Relaxed structures from a DFT study of Cr on Mo's site in free-standing monolayer 2H-MoTe2

They can include metastable forms and reference structures, such as a clean host or a free molecule. Learned potentials proposed many of the starting structures, and made any amorphous part.

A slab (CrMo35Te72, charge +1, net moment 1 μB), relaxed in HSE06:
108
Lattice="21.0747 0 0 -10.5374 18.2512 0 0 0 20" pbc="T T F"
Te 3.527 2.038 8.201
Te 7.034 2.03 8.214
Te 10.54 2.03 8.205
Te 14.056 2.023 8.211
Te 17.58 2.018 8.221
Te -1.754 5.107 8.177
Te 1.766 5.106 8.194
Te 5.273 5.077 8.216
Te 8.786 5.07 8.209
Te 12.299 5.066 8.218
Te 15.813 5.066 8.212
Te -3.515 8.114 8.218
Te 0.001 8.12 8.218
Te 3.518 8.122 8.205
Te 7.029 8.109 8.21
Te 10.539 8.107 8.209
Te 14.049 8.108 8.204
Te 5.262 11.143 8.204
Te 8.777 11.145 8.215
Te 12.297 11.144 8.214
Te -5.27 11.151 8.21
Te -1.759 11.158 8.206
Te 1.752 11.156 8.211
Te -7.022 14.189 8.2
Te -3.517 14.198 8.219
Te -0.006 14.195 8.206
Te 3.506 14.19 8.218
Te 6.998 14.168 8.193
Te 10.536 14.177 8.2
Te -8.793 17.243 8.229
Te -5.262 17.237 8.201
Te -1.755 17.239 8.21
Te 1.752 17.239 8.218
Te 5.237 17.217 8.176
Te 0.014 2.061 8.257
Te 8.76 17.208 8.257
Cr 0.001 -0.001 10
Mo 3.547 0.017 10
Mo 10.534 0.011 10
Mo 5.274 3.042 10
Mo 8.793 3.044 10
Mo 12.298 3.028 10
Mo 15.811 3.037 10
Mo -1.771 3.136 10
Mo 1.816 3.109 10
Mo -3.495 6.071 10
Mo -0.008 6.077 10
Mo 3.512 6.104 10
Mo 7.032 6.085 10
Mo 10.539 6.083 10
Mo 14.064 6.087 10
Mo -1.758 9.137 10
Mo 1.765 9.129 10
Mo 5.271 9.124 10
Mo 8.784 9.119 10
Mo 12.297 9.114 10
Mo 15.795 9.122 10
Mo -7.022 12.167 10
Mo -3.514 12.162 10
Mo -0.006 12.171 10
Mo 3.514 12.158 10
Mo 7.006 12.157 9.999
Mo 10.54 12.163 10
Mo 8.753 15.124 9.999
Mo -5.284 15.217 10
Mo -1.752 15.213 10
Mo 1.746 15.205 10
Mo 5.27 15.22 9.999
Mo 12.296 15.169 10
Mo -3.511 18.249 10
Mo 3.532 18.243 10
Mo 6.937 18.215 10
Te 0.014 2.061 11.743
Te 8.76 17.207 11.743
Te 3.527 2.038 11.799
Te 7.034 2.03 11.786
Te 10.54 2.03 11.795
Te 14.055 2.023 11.789
Te 17.579 2.018 11.779
Te -1.754 5.107 11.824
Te 1.766 5.106 11.806
Te 5.273 5.077 11.784
Te 8.786 5.07 11.791
Te 12.299 5.066 11.782
Te 15.813 5.066 11.788
Te -3.515 8.114 11.782
Te 0.001 8.12 11.782
Te 3.518 8.122 11.795
Te 7.029 8.109 11.79
Te 10.539 8.107 11.791
Te 14.049 8.108 11.795
Te 5.262 11.143 11.795
Te 8.777 11.146 11.784
Te 12.297 11.144 11.786
Te -5.27 11.151 11.789
Te -1.759 11.158 11.793
Te 1.752 11.156 11.788
Te -7.022 14.189 11.799
Te -3.517 14.198 11.781
Te -0.005 14.195 11.793
Te 3.506 14.19 11.781
Te 6.998 14.168 11.805
Te 10.536 14.177 11.799
Te -8.794 17.244 11.771
Te -5.262 17.237 11.799
Te -1.755 17.239 11.789
Te 1.752 17.238 11.781
Te 5.237 17.217 11.823

A slab (CrMo35Te72, charge +1, net moment 3 μB), relaxed in HSE06:
108
Lattice="21.0747 0 0 -10.5374 18.2512 0 0 0 20" pbc="T T F"
Te 3.528 2.022 8.203
Te 7.034 2.027 8.215
Te 10.532 2.034 8.21
Te 14.031 2.028 8.217
Te 17.528 2.048 8.204
Te -1.767 5.097 8.172
Te 1.753 5.066 8.199
Te 5.268 5.072 8.221
Te 8.78 5.075 8.211
Te 12.286 5.077 8.213
Te 15.795 5.089 8.217
Te -3.516 8.117 8.212
Te 0.003 8.102 8.228
Te 3.516 8.109 8.209
Te 7.027 8.111 8.205
Te 10.535 8.12 8.219
Te 14.044 8.118 8.205
Te -5.261 11.147 8.22
Te -1.746 11.148 8.207
Te 1.759 11.148 8.206
Te 5.271 11.148 8.218
Te 8.78 11.163 8.214
Te 12.296 11.16 8.212
Te -6.976 14.166 8.177
Te -3.492 14.188 8.218
Te 0.007 14.188 8.211
Te 3.513 14.195 8.226
Te 6.996 14.185 8.172
Te 10.545 14.217 8.227
Te -8.693 17.198 8.211
Te -5.217 17.222 8.202
Te -1.737 17.234 8.206
Te 1.744 17.238 8.207
Te 5.221 17.226 8.167
Te -0.026 1.993 8.279
Te 8.749 17.255 8.291
Mo 3.595 -0.002 10.001
Mo 10.538 0.005 10.001
Mo 17.404 0.027 10
Mo 5.271 3.033 10.002
Mo 8.782 3.048 10.002
Mo 12.281 3.047 10.001
Mo 1.801 3.064 10.001
Mo 15.785 3.058 10.001
Mo 19.237 3.136 10.001
Mo -0.015 6.048 10.001
Mo -3.502 6.09 10.001
Mo 3.498 6.086 10.001
Mo 7.03 6.092 10.001
Mo 10.532 6.087 10.002
Mo 14.039 6.102 10.002
Mo -1.762 9.13 10.002
Mo 1.77 9.127 10.001
Mo 5.276 9.114 10.001
Mo 8.768 9.137 10.001
Mo 12.302 9.137 10.002
Mo 15.797 9.117 10.002
Mo -7.021 12.181 10.002
Mo -3.495 12.159 10.002
Mo 0.007 12.159 10.001
Mo 3.51 12.156 10.001
Mo 7.025 12.195 10
Mo 10.542 12.171 10.001
Mo 8.703 15.143 10
Mo -8.684 15.151 10.001
Mo -5.263 15.195 10.002
Mo -1.74 15.211 10.002
Mo 1.75 15.217 10.001
Mo 5.294 15.226 10
Cr -10.397 18.159 10
Mo -3.481 18.242 10.002
Mo 3.503 18.234 10.001
Te -0.026 1.993 11.723
Te 8.749 17.255 11.709
Te 3.528 2.022 11.8
Te 7.034 2.027 11.789
Te 10.532 2.034 11.793
Te 14.032 2.028 11.785
Te 17.528 2.048 11.796
Te -1.767 5.097 11.83
Te 1.753 5.066 11.803
Te 5.267 5.072 11.782
Te 8.78 5.075 11.793
Te 12.287 5.077 11.791
Te 15.796 5.088 11.786
Te -3.515 8.117 11.792
Te 0.003 8.101 11.774
Te 3.516 8.109 11.793
Te 7.027 8.112 11.797
Te 10.534 8.12 11.784
Te 14.044 8.118 11.799
Te -5.261 11.147 11.784
Te -1.746 11.148 11.797
Te 1.759 11.148 11.795
Te 5.272 11.148 11.783
Te 8.779 11.164 11.788
Te 12.296 11.161 11.791
Te -6.977 14.166 11.826
Te -3.492 14.188 11.786
Te 0.008 14.188 11.791
Te 3.514 14.195 11.775
Te 6.996 14.185 11.828
Te 10.544 14.218 11.774
Te -8.694 17.198 11.791
Te -5.217 17.223 11.801
Te -1.737 17.234 11.798
Te 1.745 17.238 11.795
Te 5.222 17.226 11.833

A slab (CrMo35Te72, charge +1, net moment 5 μB), relaxed in HSE06:
108
Lattice="21.0747 0 0 -10.5374 18.2512 0 0 0 20" pbc="T T F"
Te 3.544 2.044 8.202
Te 7.042 2.027 8.218
Te 10.542 2.034 8.202
Te 14.05 2.028 8.218
Te 17.563 2.013 8.235
Te -1.756 5.112 8.152
Te 1.762 5.102 8.169
Te 5.275 5.087 8.216
Te 8.788 5.075 8.213
Te 12.299 5.072 8.215
Te 15.814 5.081 8.21
Te -3.516 8.117 8.213
Te 0.002 8.108 8.229
Te 3.518 8.117 8.208
Te 7.032 8.114 8.202
Te 10.541 8.117 8.215
Te 14.048 8.112 8.204
Te -5.266 11.148 8.213
Te 5.26 11.139 8.211
Te -1.756 11.153 8.204
Te 1.748 11.15 8.205
Te 8.781 11.157 8.216
Te 12.303 11.158 8.211
Te -6.986 14.174 8.159
Te -3.511 14.197 8.228
Te -0.006 14.189 8.205
Te 3.493 14.184 8.221
Te 6.968 14.156 8.173
Te 10.53 14.212 8.234
Te -5.226 17.225 8.168
Te -1.745 17.239 8.207
Te 1.738 17.237 8.211
Te 5.2 17.206 8.169
Te 8.668 17.179 8.218
Te 0.009 2.014 8.308
Te -8.751 17.241 8.289
Mo 3.667 0.026 10
Mo 10.534 0.015 10
Mo 8.798 3.043 10
Mo 12.29 3.037 10
Mo 5.287 3.055 10
Mo 15.803 3.061 10
Mo -1.792 3.192 10
Mo 1.849 3.152 10
Mo -0.001 6.049 10
Mo -3.491 6.083 10
Mo 3.497 6.094 10
Mo 7.032 6.098 10
Mo 10.543 6.089 10
Mo 14.06 6.093 10
Mo -1.764 9.134 10
Mo 1.769 9.132 10
Mo 5.279 9.115 10
Mo 8.775 9.129 10
Mo 12.305 9.132 10
Mo 15.795 9.121 10
Mo -7.015 12.187 10
Mo -3.508 12.156 10
Mo -0.005 12.164 10
Mo 3.501 12.151 10
Mo 7.008 12.173 10
Mo 10.548 12.163 10
Mo -8.672 15.118 10
Mo 8.673 15.119 10
Mo -5.294 15.225 10
Mo -1.742 15.217 10
Mo 1.736 15.208 10
Mo 5.265 15.21 10
Cr 10.421 18.131 10.001
Mo -3.506 18.231 10
Mo 3.507 18.23 10
Mo 6.876 18.205 10
Te 0.009 2.014 11.692
Te -8.751 17.241 11.711
Te 3.544 2.044 11.798
Te 7.043 2.027 11.782
Te 10.542 2.034 11.798
Te 14.05 2.027 11.782
Te 17.563 2.013 11.765
Te -1.756 5.112 11.848
Te 1.762 5.102 11.831
Te 5.275 5.087 11.784
Te 8.788 5.075 11.787
Te 12.299 5.072 11.785
Te 15.813 5.081 11.79
Te -3.516 8.117 11.786
Te 0.002 8.108 11.771
Te 3.518 8.117 11.791
Te 7.032 8.114 11.797
Te 10.541 8.117 11.785
Te 14.048 8.113 11.796
Te -5.266 11.148 11.787
Te 5.26 11.139 11.788
Te -1.756 11.153 11.795
Te 1.748 11.15 11.795
Te 8.781 11.157 11.784
Te 12.303 11.158 11.788
Te -6.986 14.173 11.841
Te -3.511 14.197 11.772
Te -0.006 14.189 11.795
Te 3.493 14.184 11.779
Te 6.968 14.156 11.826
Te 10.53 14.212 11.766
Te -5.226 17.225 11.832
Te -1.745 17.239 11.793
Te 1.738 17.236 11.788
Te 5.199 17.206 11.831
Te 8.668 17.179 11.782

A slab (CrMo35Te72, charge +1, net moment 1 μB), relaxed in HSE06:
108
Lattice="21.0747 0 0 -10.5374 18.2512 0 0 0 20" pbc="T T F"
Te 0.001 2.009 8.229
Te 3.53 2.035 8.2
Te 7.034 2.027 8.214
Te 10.538 2.03 8.21
Te 14.042 2.027 8.215
Te 17.547 2.034 8.2
Te -1.759 5.072 8.201
Te 1.76 5.073 8.2
Te 5.275 5.076 8.213
Te 8.785 5.072 8.208
Te 12.291 5.072 8.208
Te 15.8 5.075 8.213
Te -3.515 8.11 8.209
Te 0 8.105 8.218
Te 3.515 8.11 8.209
Te 7.029 8.111 8.204
Te 10.538 8.116 8.217
Te 14.047 8.111 8.204
Te -5.268 11.148 8.217
Te -1.753 11.147 8.206
Te 1.754 11.147 8.206
Te 5.269 11.148 8.218
Te 8.78 11.159 8.211
Te 12.294 11.159 8.211
Te -6.993 14.178 8.177
Te -3.505 14.191 8.217
Te 0 14.189 8.211
Te 3.505 14.191 8.218
Te 6.992 14.177 8.177
Te 10.537 14.214 8.22
Te -5.233 17.227 8.194
Te -1.744 17.235 8.204
Te 1.745 17.235 8.204
Te 5.234 17.226 8.196
Te -8.745 17.232 8.254
Te 8.747 17.231 8.255
Cr 0.001 -0.002 10
Mo 3.597 0.017 9.999
Mo 10.538 0 9.999
Mo 17.48 0.017 10
Mo 5.273 3.045 9.999
Mo 8.786 3.046 9.999
Mo 12.29 3.046 9.999
Mo 15.804 3.044 9.999
Mo 1.79 3.061 10
Mo 19.286 3.058 9.999
Mo -3.511 6.084 9.999
Mo 0.001 6.065 9.999
Mo 3.511 6.084 9.999
Mo 7.034 6.09 9.999
Mo 10.538 6.083 9.999
Mo 14.043 6.09 9.999
Mo -1.762 9.125 9.999
Mo 1.762 9.125 9.999
Mo 5.277 9.114 10
Mo 8.772 9.134 9.999
Mo 12.304 9.134 9.999
Mo 15.798 9.115 9.999
Mo -7.028 12.187 9.999
Mo -3.504 12.159 9.999
Mo 0 12.158 9.999
Mo 3.504 12.159 10
Mo 7.029 12.187 10
Mo 10.536 12.173 10
Mo -8.71 15.153 10
Mo -5.279 15.204 9.999
Mo -1.75 15.214 9.999
Mo 1.75 15.214 9.999
Mo 5.279 15.202 10
Mo 8.707 15.152 10
Mo -3.494 18.24 9.999
Mo 3.494 18.239 10
Te -8.745 17.232 11.745
Te 8.747 17.231 11.744
Te 0.001 2.009 11.77
Te 3.53 2.035 11.798
Te 7.034 2.027 11.784
Te 10.538 2.03 11.788
Te 14.042 2.027 11.784
Te 17.547 2.034 11.799
Te -1.759 5.072 11.797
Te 1.76 5.073 11.799
Te 5.276 5.076 11.785
Te 8.785 5.072 11.79
Te 12.291 5.072 11.79
Te 15.8 5.075 11.785
Te -3.515 8.11 11.789
Te 0 8.105 11.78
Te 3.515 8.11 11.789
Te 7.029 8.111 11.795
Te 10.538 8.116 11.782
Te 14.047 8.111 11.794
Te -5.268 11.148 11.781
Te -1.753 11.147 11.793
Te 1.753 11.147 11.793
Te 5.268 11.147 11.781
Te 8.781 11.159 11.789
Te 12.294 11.159 11.787
Te -6.993 14.178 11.822
Te -3.505 14.191 11.781
Te 0 14.189 11.787
Te 3.504 14.191 11.781
Te 6.992 14.177 11.823
Te 10.537 14.214 11.779
Te -5.233 17.227 11.804
Te -1.744 17.235 11.794
Te 1.745 17.235 11.795
Te 5.234 17.226 11.804

A slab (CrMo35Te72), relaxed in HSE06:
108
Lattice="21.0747 0 0 -10.5374 18.2512 0 0 0 20" pbc="T T F"
Te 0 2.037 8.247
Te 3.515 2.028 8.211
Te 7.028 2.025 8.215
Te 10.539 2.028 8.211
Te 14.048 2.025 8.216
Te 17.561 2.028 8.213
Te -1.758 5.093 8.194
Te 1.759 5.093 8.194
Te 5.268 5.072 8.215
Te 8.782 5.07 8.213
Te 12.294 5.069 8.213
Te 15.807 5.072 8.215
Te -3.513 8.117 8.21
Te 0 8.115 8.218
Te 3.514 8.117 8.211
Te 7.025 8.111 8.211
Te 10.537 8.111 8.213
Te 14.049 8.111 8.211
Te -5.264 11.149 8.21
Te 5.263 11.149 8.212
Te -1.754 11.154 8.209
Te 1.754 11.154 8.21
Te 8.777 11.152 8.216
Te 12.296 11.152 8.215
Te -7.005 14.18 8.195
Te -3.507 14.193 8.217
Te 0 14.193 8.21
Te 3.507 14.192 8.219
Te 7.003 14.18 8.197
Te 10.537 14.192 8.214
Te -8.771 17.23 8.246
Te -5.246 17.226 8.195
Te -1.749 17.236 8.211
Te 1.751 17.235 8.212
Te 5.246 17.226 8.196
Te 8.771 17.23 8.247
Mo 10.538 0.001 10
Mo 5.27 3.041 9.999
Mo 8.784 3.041 10
Mo 12.292 3.041 10
Mo 15.805 3.042 10
Mo -1.786 3.1 10
Mo 1.788 3.099 9.999
Mo -3.507 6.093 9.999
Mo 0 6.08 9.999
Mo 3.507 6.093 9.999
Mo 7.026 6.086 10
Mo 10.538 6.083 10
Mo 14.049 6.086 10
Mo -5.27 9.125 9.999
Mo -1.759 9.131 9.999
Mo 1.76 9.13 10
Mo 5.27 9.124 10.001
Mo 8.779 9.123 10
Mo 12.295 9.123 10
Mo -7.014 12.166 9.999
Mo -3.508 12.162 9.999
Mo 0 12.167 10
Mo 3.508 12.16 10.001
Mo 7.013 12.166 10.001
Mo 10.538 12.164 10
Mo -8.746 15.153 10
Mo -5.269 15.209 9.999
Mo -1.749 15.21 10
Mo 1.749 15.209 10.001
Mo 5.269 15.209 10.002
Mo 8.746 15.152 10.001
Cr -10.536 18.249 10
Mo -6.96 18.248 9.999
Mo -3.505 18.242 9.999
Mo 3.506 18.242 10.001
Mo 6.959 18.247 10.001
Te 0.001 2.038 11.752
Te 3.515 2.028 11.786
Te 7.027 2.025 11.784
Te 10.538 2.029 11.789
Te 14.048 2.026 11.785
Te 17.562 2.028 11.787
Te -1.758 5.094 11.805
Te 1.759 5.093 11.804
Te 5.268 5.072 11.784
Te 8.782 5.07 11.786
Te 12.294 5.07 11.787
Te 15.808 5.073 11.784
Te -3.513 8.117 11.788
Te 0 8.115 11.781
Te 3.514 8.116 11.789
Te 7.025 8.111 11.789
Te 10.537 8.111 11.787
Te 14.05 8.111 11.788
Te -5.264 11.149 11.788
Te 5.263 11.148 11.79
Te -1.754 11.154 11.79
Te 1.753 11.153 11.791
Te 8.778 11.152 11.785
Te 12.297 11.152 11.785
Te -7.004 14.18 11.804
Te -3.508 14.193 11.782
Te -0.001 14.193 11.791
Te 3.507 14.192 11.784
Te 7.004 14.18 11.806
Te 10.538 14.192 11.787
Te -8.771 17.231 11.753
Te -5.246 17.226 11.803
Te -1.75 17.236 11.789
Te 1.75 17.235 11.79
Te 5.246 17.226 11.806
Te 8.772 17.23 11.754

A slab (CrMo35Te72, net moment 2 μB), relaxed in HSE06:
108
Lattice="21.0747 0 0 -10.5374 18.2512 0 0 0 20" pbc="T T F"
Te 3.531 2.039 8.215
Te 7.039 2.025 8.217
Te 10.544 2.03 8.21
Te 14.046 2.025 8.211
Te 17.56 2.016 8.211
Te -1.751 5.083 8.194
Te 1.765 5.112 8.166
Te 5.273 5.084 8.217
Te 8.786 5.073 8.214
Te 12.298 5.072 8.213
Te 15.814 5.068 8.222
Te -3.515 8.116 8.209
Te -0.002 8.11 8.225
Te 3.515 8.121 8.21
Te 7.03 8.116 8.211
Te 10.542 8.115 8.213
Te 14.051 8.112 8.21
Te -5.267 11.15 8.209
Te 5.258 11.147 8.21
Te -1.758 11.153 8.208
Te 1.749 11.153 8.209
Te 8.777 11.152 8.211
Te 12.296 11.161 8.222
Te -7.011 14.193 8.193
Te -3.515 14.195 8.226
Te -0.005 14.19 8.209
Te 3.497 14.187 8.211
Te 6.995 14.171 8.205
Te 10.526 14.199 8.21
Te -5.229 17.224 8.165
Te -1.747 17.236 8.21
Te 1.745 17.232 8.21
Te 5.232 17.224 8.205
Te 8.715 17.199 8.191
Te 0.024 2.016 8.292
Te -8.779 17.262 8.291
Mo 3.658 0.004 10
Mo 10.537 0.003 10
Mo 8.793 3.042 10
Mo 12.296 3.043 10
Mo 15.805 3.028 10
Mo 5.286 3.053 10
Mo 19.272 3.096 10
Mo 1.833 3.167 10
Mo -3.494 6.095 10
Mo 0.015 6.062 10
Mo 3.499 6.096 10
Mo 7.031 6.094 10
Mo 10.542 6.086 10
Mo 14.053 6.089 10
Mo -1.767 9.131 10
Mo 1.762 9.132 10
Mo 5.271 9.125 10
Mo 8.783 9.128 10
Mo 12.3 9.125 10
Mo 15.804 9.125 10
Mo -7.007 12.178 10
Mo -3.513 12.155 10
Mo -0.006 12.164 10
Mo 3.502 12.161 10
Mo 7.011 12.152 10
Mo 10.524 12.173 10
Mo 12.319 15.141 10
Mo -5.282 15.234 10
Mo -1.748 15.212 10
Mo 1.745 15.203 10
Mo 5.249 15.199 10
Mo 8.739 15.172 10
Mo -3.508 18.233 10
Mo 3.491 18.247 10
Mo 6.972 18.232 10
Cr 10.38 18.159 10.001
Te 0.024 2.016 11.708
Te -8.779 17.262 11.709
Te 3.531 2.039 11.785
Te 7.039 2.025 11.783
Te 10.544 2.03 11.79
Te 14.046 2.025 11.789
Te 17.56 2.016 11.789
Te -1.751 5.083 11.806
Te 1.765 5.112 11.834
Te 5.273 5.083 11.783
Te 8.786 5.073 11.786
Te 12.298 5.072 11.787
Te 15.814 5.068 11.778
Te -3.514 8.116 11.791
Te -0.002 8.11 11.775
Te 3.515 8.121 11.789
Te 7.03 8.116 11.789
Te 10.542 8.115 11.787
Te 14.051 8.112 11.791
Te -5.267 11.15 11.791
Te 5.258 11.147 11.79
Te -1.758 11.153 11.792
Te 1.749 11.153 11.791
Te 8.777 11.152 11.789
Te 12.296 11.161 11.778
Te -7.011 14.193 11.807
Te -3.515 14.195 11.774
Te -0.005 14.19 11.791
Te 3.497 14.187 11.788
Te 6.994 14.171 11.794
Te 10.526 14.199 11.79
Te -5.228 17.224 11.835
Te -1.747 17.236 11.79
Te 1.745 17.231 11.79
Te 5.232 17.224 11.794
Te 8.715 17.199 11.809

A slab (CrMo35Te72, net moment 4 μB), relaxed in HSE06:
108
Lattice="21.0747 0 0 -10.5374 18.2512 0 0 0 20" pbc="T T F"
Te 3.522 2.02 8.229
Te 7.032 2.026 8.22
Te 10.538 2.031 8.203
Te 14.045 2.026 8.22
Te 17.555 2.016 8.233
Te -1.755 5.115 8.156
Te 1.755 5.112 8.159
Te 5.263 5.082 8.213
Te 8.78 5.072 8.217
Te 12.296 5.072 8.218
Te 15.813 5.082 8.213
Te -3.516 8.121 8.213
Te 0 8.112 8.227
Te 3.516 8.12 8.212
Te 7.028 8.115 8.211
Te 10.538 8.114 8.209
Te 14.048 8.115 8.21
Te -5.26 11.147 8.204
Te 5.26 11.146 8.204
Te -1.752 11.153 8.208
Te 1.752 11.153 8.208
Te 8.778 11.155 8.219
Te 12.298 11.156 8.22
Te -7 14.178 8.204
Te -3.503 14.187 8.222
Te 0 14.188 8.204
Te 3.502 14.186 8.221
Te 7 14.177 8.206
Te 10.538 14.199 8.205
Te -8.717 17.221 8.242
Te -5.209 17.212 8.165
Te -1.742 17.233 8.212
Te 1.742 17.233 8.213
Te 5.207 17.21 8.164
Te 8.712 17.218 8.237
Te -0.001 2 8.329
Mo 10.537 0.012 10
Mo 8.792 3.038 10
Mo 12.284 3.037 10
Mo 5.28 3.058 10
Mo 15.796 3.06 10
Mo -1.814 3.196 10
Mo 1.819 3.187 10
Mo -3.493 6.094 10
Mo 0 6.061 10
Mo 3.494 6.094 10
Mo 7.019 6.091 10
Mo 10.538 6.09 10
Mo 14.058 6.092 10
Mo -5.273 9.13 10
Mo -1.763 9.134 10
Mo 1.764 9.134 10
Mo 5.272 9.129 10
Mo 8.784 9.123 10
Mo 12.292 9.123 10
Mo -6.999 12.158 10
Mo -3.509 12.152 10
Mo 0 12.168 10
Mo 3.509 12.153 10
Mo 7 12.156 10
Mo 10.537 12.179 10
Mo 8.753 15.147 10
Mo 12.323 15.147 10
Mo -5.26 15.225 10
Mo -1.74 15.205 10
Mo 1.74 15.203 10
Mo 5.256 15.224 10
Cr 10.532 18.062 10
Mo -6.871 18.221 10
Mo -3.505 18.23 10
Mo 3.507 18.229 10
Mo 6.871 18.212 10
Te -0.001 2 11.671
Te 3.522 2.02 11.771
Te 7.032 2.026 11.78
Te 10.538 2.031 11.797
Te 14.045 2.026 11.78
Te 17.555 2.016 11.767
Te -1.755 5.115 11.844
Te 1.755 5.112 11.841
Te 5.263 5.082 11.787
Te 8.78 5.072 11.783
Te 12.296 5.072 11.782
Te 15.813 5.082 11.787
Te -3.516 8.121 11.787
Te 0 8.112 11.773
Te 3.516 8.12 11.788
Te 7.028 8.115 11.789
Te 10.538 8.114 11.791
Te 14.048 8.115 11.79
Te -5.26 11.147 11.796
Te 5.26 11.146 11.796
Te -1.753 11.153 11.792
Te 1.752 11.153 11.792
Te 8.778 11.155 11.781
Te 12.298 11.156 11.78
Te -7 14.178 11.796
Te -3.503 14.187 11.778
Te 0 14.188 11.796
Te 3.502 14.186 11.779
Te 7 14.177 11.795
Te 10.538 14.198 11.795
Te -8.716 17.221 11.759
Te -5.209 17.212 11.835
Te -1.742 17.233 11.788
Te 1.742 17.233 11.787
Te 5.207 17.21 11.836
Te 8.712 17.218 11.763

A slab (CrMo35Te72), relaxed in HSE06:
108
Lattice="21.0747 0 0 -10.5374 18.2512 0 0 0 20" pbc="T T F"
Te -0.002 2.038 8.247
Te 3.513 2.028 8.214
Te 7.026 2.024 8.215
Te 10.536 2.028 8.211
Te 14.046 2.025 8.215
Te 17.558 2.028 8.213
Te -1.76 5.093 8.195
Te 1.756 5.094 8.195
Te 5.266 5.072 8.216
Te 8.779 5.069 8.214
Te 12.292 5.069 8.213
Te 15.806 5.073 8.216
Te -3.515 8.117 8.211
Te -0.001 8.116 8.218
Te 3.513 8.117 8.211
Te 7.024 8.111 8.211
Te 10.536 8.111 8.213
Te 14.048 8.111 8.211
Te -5.265 11.148 8.211
Te 5.263 11.148 8.211
Te -1.755 11.154 8.21
Te 1.753 11.154 8.21
Te 8.777 11.152 8.215
Te 12.296 11.152 8.216
Te -7.006 14.181 8.195
Te -3.509 14.192 8.218
Te -0.001 14.192 8.21
Te 3.507 14.192 8.217
Te 7.004 14.181 8.196
Te 10.536 14.192 8.213
Te -8.773 17.231 8.247
Te -5.247 17.225 8.195
Te -1.752 17.235 8.211
Te 1.749 17.235 8.211
Te 5.245 17.226 8.196
Te 8.769 17.23 8.245
Mo 10.536 0.001 10
Cr 21.071 -0.002 10
Mo 5.269 3.042 10
Mo 8.782 3.04 10
Mo 12.29 3.04 10
Mo 15.802 3.042 10
Mo -1.789 3.099 10
Mo 1.784 3.1 10
Mo -3.509 6.094 10
Mo -0.001 6.081 10
Mo 3.506 6.093 10
Mo 7.024 6.086 10
Mo 10.536 6.083 10
Mo 14.048 6.086 10
Mo -1.762 9.131 10
Mo 1.759 9.131 10
Mo 5.269 9.124 10
Mo 8.778 9.123 10
Mo 12.295 9.123 10
Mo 15.803 9.124 10
Mo -7.014 12.166 10
Mo -3.51 12.16 10
Mo -0.001 12.167 10
Mo 3.508 12.161 10
Mo 7.013 12.165 10
Mo 10.536 12.164 10
Mo -8.748 15.153 10
Mo -5.271 15.209 10
Mo -1.75 15.209 10
Mo 1.749 15.209 10
Mo 5.268 15.209 10
Mo 8.745 15.155 10
Mo -6.96 18.246 10
Mo -3.507 18.241 10
Mo 3.505 18.242 10
Mo 6.96 18.247 10
Te -0.002 2.038 11.753
Te 3.513 2.028 11.786
Te 7.026 2.024 11.785
Te 10.536 2.028 11.789
Te 14.046 2.025 11.785
Te 17.558 2.028 11.787
Te -1.76 5.093 11.805
Te 1.756 5.094 11.805
Te 5.266 5.072 11.784
Te 8.779 5.069 11.786
Te 12.292 5.069 11.787
Te 15.806 5.073 11.784
Te -3.515 8.117 11.789
Te -0.001 8.116 11.782
Te 3.513 8.117 11.789
Te 7.024 8.111 11.789
Te 10.536 8.111 11.787
Te 14.048 8.111 11.789
Te -5.265 11.148 11.789
Te 5.263 11.148 11.789
Te -1.755 11.154 11.79
Te 1.753 11.154 11.79
Te 8.776 11.152 11.785
Te 12.296 11.152 11.784
Te -7.006 14.181 11.805
Te -3.509 14.192 11.782
Te -0.001 14.193 11.79
Te 3.507 14.192 11.783
Te 7.003 14.181 11.804
Te 10.536 14.192 11.787
Te -8.773 17.231 11.753
Te -5.248 17.225 11.805
Te -1.752 17.235 11.789
Te 1.749 17.235 11.789
Te 5.245 17.226 11.804
Te 8.769 17.23 11.755
